Relaxed point defects in PbPtTeO6 (P-31c)

Each is one defect in a periodic cell, named by the atoms that it adds and removes. Nearby atoms may have rearranged, and its site needn't be the most stable one. Unless it was free, the lattice is the bulk crystal's, which may come from another functional.

N in place of one O atom (NO47Pb8Pt8Te8, charge +1), loosely relaxed in r2SCAN:
72
Lattice="10.4992 0 0 5.2496 9.0926 0 0 0 10.8572" pbc="T T T"
Pb 0.034 0 0.034
Pb 2.627 4.544 0.014
O 1.953 0.037 1.628
O 7.199 0.045 1.634
O 4.24 1.66 1.628
O 9.495 1.652 1.642
O 1.691 2.83 1.641
O 6.952 2.849 1.64
O 4.566 4.594 1.637
O 9.839 4.587 1.64
O 6.865 6.205 1.635
O 12.116 6.214 1.636
O 4.327 7.398 1.638
O 9.571 7.384 1.646
Te 2.631 1.512 2.717
Te 7.876 1.515 2.716
Pt 5.253 3.028 2.717
Pt 10.498 3.025 2.729
Te 5.253 6.062 2.715
Te 10.505 6.062 2.727
Pt 7.876 7.572 2.723
Pt 13.13 7.576 2.72
O 3.313 0.042 3.795
O 8.573 0.042 3.805
O 1.007 1.641 3.805
O 6.267 1.657 3.799
O 3.559 2.83 3.803
O 8.812 2.838 3.811
O 5.94 4.592 3.797
O 11.189 4.588 3.806
O 3.645 6.212 3.801
O 8.886 6.208 3.814
O 6.18 7.399 3.806
O 11.442 7.383 3.81
Pb 10.479 0.014 5.401
Pb 2.649 4.534 5.422
Pb 7.866 4.528 5.424
Pb 10.489 9.092 5.419
N 9.383 1.775 6.909
O 12.122 2.882 7.029
O 9.795 4.535 7.047
O 12.47 9.017 7.032
O 4.331 1.695 7.075
O 6.849 2.854 7.056
O 4.578 4.492 7.071
O 6.942 6.24 7.06
O 12.194 6.235 7.052
O 9.487 7.45 7.069
O 14.764 7.467 7.095
O 7.177 9.038 7.051
Pt 2.621 1.509 8.125
Pt 7.943 1.485 8.09
Te 10.506 3.05 8.112
Pt 10.493 6.069 8.141
Te 13.116 7.545 8.131
Te 7.868 7.575 8.143
Te 5.245 3.019 8.165
Pt 5.259 6.058 8.152
O 11.389 1.635 9.142
O 6.203 1.73 9.235
O 3.618 2.884 9.227
O 8.898 2.856 9.218
O 5.936 4.495 9.229
O 11.188 4.491 9.207
O 8.802 6.244 9.218
O 14.061 6.259 9.238
O 6.264 7.431 9.237
O 11.511 7.441 9.221
O 8.538 9.049 9.228
O 13.721 9.087 9.243
Pb 5.254 0.027 10.844
Pb 7.883 4.536 10.856

N in place of one O atom (NO47Pb8Pt8Te8, atomic moments summing to 0.7 μB), loosely relaxed in r2SCAN:
72
Lattice="10.4992 0 0 5.2496 9.0926 0 0 0 10.8572" pbc="T T T"
Pb 0.012 0.011 0.009
Pb 13.117 4.545 0.005
O 1.946 0.04 1.628
O 7.198 0.057 1.638
O 4.24 1.648 1.629
O 9.494 1.663 1.636
O 1.701 2.835 1.635
O 6.951 2.845 1.635
O 4.567 4.585 1.618
O 9.834 4.596 1.638
O 6.872 6.196 1.612
O 12.125 6.207 1.634
O 4.324 7.389 1.618
O 9.589 7.389 1.638
Te 2.63 1.505 2.715
Te 7.881 1.522 2.719
Pt 5.25 3.024 2.709
Pt 10.508 3.031 2.722
Te 5.256 6.056 2.693
Te 10.514 6.065 2.721
Pt 7.884 7.565 2.705
Pt 13.134 7.58 2.713
O 3.315 0.034 3.792
O 8.573 0.051 3.796
O 1.017 1.649 3.799
O 6.27 1.664 3.802
O 3.559 2.831 3.798
O 8.811 2.85 3.804
O 5.938 4.59 3.78
O 11.202 4.593 3.8
O 3.65 6.202 3.784
O 8.896 6.2 3.799
O 6.188 7.372 3.777
O 11.444 7.39 3.807
Pb 5.249 0.005 5.43
Pb 2.65 4.542 5.432
Pb 7.855 4.554 5.427
Pb 5.259 9.056 5.393
N 9.463 1.676 6.988
O 9.8 4.524 7.043
O 4.334 1.703 7.078
O 6.855 2.883 7.066
O 12.131 2.902 7.05
O 4.577 4.494 7.075
O 12.191 6.247 7.055
O 6.944 6.257 7.066
O 14.74 7.445 7.079
O 9.483 7.456 7.07
O 12.441 9.029 7.059
O 7.186 9.055 7.064
Pt 2.628 1.522 8.141
Pt 7.91 1.505 8.122
Te 10.5 3.047 8.123
Pt 10.491 6.07 8.138
Te 7.868 7.587 8.15
Te 13.117 7.564 8.144
Te 5.255 3.024 8.171
Pt 5.252 6.064 8.153
O 11.412 1.679 9.186
O 3.622 2.904 9.229
O 8.888 2.878 9.229
O 5.938 4.505 9.234
O 11.179 4.501 9.211
O 14.051 6.245 9.23
O 8.8 6.254 9.224
O 6.256 7.444 9.233
O 11.511 7.427 9.231
O 13.768 9.049 9.244
O 8.544 9.053 9.237
O 6.166 1.731 9.262
Pb 5.261 0.02 10.843
Pb 7.889 4.528 10.849
